Relaxed surfaces of HoCoSi (Pnma)

Miller indices refer to the conventional cell with roughly a = 6.8 Å, b = 4.1 Å, c = 6.7 Å. A slab's termination, or an adsorbate's site, needn't be the most stable one. Unless it was free, the lattice is the bulk crystal's, which may come from another functional.

A (101) slab (12 Co, 12 Ho and 12 Si atoms), relaxed in r2SCAN:
36
Lattice="4.1478 0 0 0 9.643 0 0 0 28.1958" pbc="T T F"
Ho 3.111 0.972 7.72
Ho 1.037 5.523 7.797
Si 3.111 7.664 7.926
Co 1.037 2.704 8.552
Si 3.111 3.736 8.783
Co 1.037 8.073 8.884
Co 3.111 6.097 9.602
Si 1.037 0.782 9.704
Co 3.111 1.872 10.295
Si 1.037 6.668 10.694
Ho 3.111 8.699 10.738
Ho 1.037 3.706 10.879
Ho 3.111 5.661 12.487
Si 3.111 2.665 12.63
Ho 1.037 0.657 12.702
Co 1.037 7.443 13.095
Co 1.037 3.231 13.723
Si 3.111 8.521 13.702
Co 3.111 1.232 14.473
Si 1.037 5.585 14.493
Co 3.111 6.664 15.101
Ho 3.111 3.806 15.494
Si 1.037 1.799 15.566
Ho 1.037 8.445 15.709
Ho 3.111 0.757 17.317
Ho 1.037 5.407 17.457
Si 3.111 7.438 17.502
Co 1.037 2.591 17.901
Si 3.111 3.681 18.492
Co 1.037 8.009 18.594
Co 3.111 6.033 19.311
Si 1.037 0.727 19.412
Co 3.111 1.759 19.644
Si 1.037 6.443 20.27
Ho 3.111 8.583 20.399
Ho 1.037 3.491 20.476

A (201) slab (16 Co, 16 Ho and 16 Si atoms), relaxed in r2SCAN with the first 17 atoms held:
48
Lattice="4.1478 0 0 0 15.1788 0 0 0 28.6661" pbc="T T F"
Co 1.037 1.428 12.731
Ho 3.111 14.722 12.706
Si 3.111 2.636 12.934
Co 3.111 5.124 12.927
Ho 3.111 7.897 13.094
Si 1.037 6 13.782
Si 3.111 11.923 13.795
Ho 1.037 10.026 14.483
Si 1.037 0.109 14.643
Co 1.037 12.8 14.65
Co 3.111 1.316 14.846
Ho 1.037 3.201 14.871
Ho 3.111 5.579 15.769
Co 1.037 7.463 15.794
Si 3.111 8.671 15.996
Co 3.111 11.159 15.989
Ho 3.111 13.932 16.157
Si 3.111 15.034 7.749
Ho 1.037 12.963 8.207
Co 1.037 0.276 8.606
Ho 3.111 8.755 9.653
Ho 3.111 1.726 9.842
Si 3.111 11.701 9.813
Co 1.037 10.644 9.908
Co 3.111 14.132 9.969
Si 3.111 6.01 10.775
Si 1.037 15.083 10.763
Ho 1.037 4.031 11.433
Co 1.037 6.742 11.578
Si 1.037 9.206 11.602
Co 3.111 10.407 11.837
Ho 1.037 12.332 11.801
Si 3.111 2.854 16.886
Si 1.037 11.976 16.873
Ho 1.037 0.929 17.475
Co 1.037 3.735 17.726
Co 3.111 7.233 17.709
Si 1.037 6.138 17.763
Ho 1.037 9.03 18.024
Co 1.037 13.617 18.742
Ho 3.111 11.682 18.899
Co 3.111 2.102 19.048
Si 3.111 14.812 18.981
Ho 3.111 4.867 19.326
Si 1.037 2.847 19.817
Co 3.111 13.427 20.685
Ho 1.037 0.195 20.908
Si 1.037 12.546 20.939

A (102) slab (16 Co, 16 Ho and 16 Si atoms), relaxed in r2SCAN with the first 23 atoms held:
48
Lattice="4.1478 0 0 0 15.3147 0 0 0 29.7687" pbc="T T F"
Ho 3.111 14.411 12.102
Co 1.037 11.706 12.504
Co 3.111 9.59 12.59
Ho 1.037 6.885 12.992
Co 1.037 0.589 13.252
Ho 1.037 3.426 13.741
Si 1.037 9.778 13.8
Si 1.037 13.701 13.991
Si 3.111 1.433 14.139
Si 3.111 5.356 14.329
Ho 3.111 11.709 14.388
Co 3.111 14.545 14.877
Ho 3.111 8.249 15.137
Co 1.037 5.544 15.539
Co 3.111 3.428 15.626
Ho 1.037 0.723 16.028
Co 1.037 9.742 16.288
Si 1.037 3.616 16.836
Ho 1.037 12.579 16.777
Si 1.037 7.539 17.026
Si 3.111 10.586 17.174
Ho 3.111 5.547 17.424
Si 3.111 14.509 17.365
Ho 1.037 0.403 8.148
Si 3.111 2.602 8.44
Ho 3.111 5.452 9.144
Co 1.037 2.662 9.493
Co 3.111 0.807 9.738
Co 1.037 6.795 10.471
Ho 1.037 9.666 10.632
Si 1.037 0.737 10.902
Si 1.037 4.606 10.959
Si 3.111 7.687 11.06
Si 3.111 11.562 11.436
Ho 3.111 2.698 11.476
Co 3.111 5.45 11.865
Co 3.111 8.433 17.634
Ho 3.111 2.024 18.074
Co 1.037 14.657 18.593
Co 3.111 12.589 18.66
Ho 1.037 9.748 18.994
Co 1.037 3.463 19.342
Si 1.037 12.643 19.729
Si 1.037 1.2 19.979
Si 3.111 4.24 20.085
Ho 3.111 14.57 20.538
Co 3.111 2.096 20.687
Ho 1.037 3.173 21.955
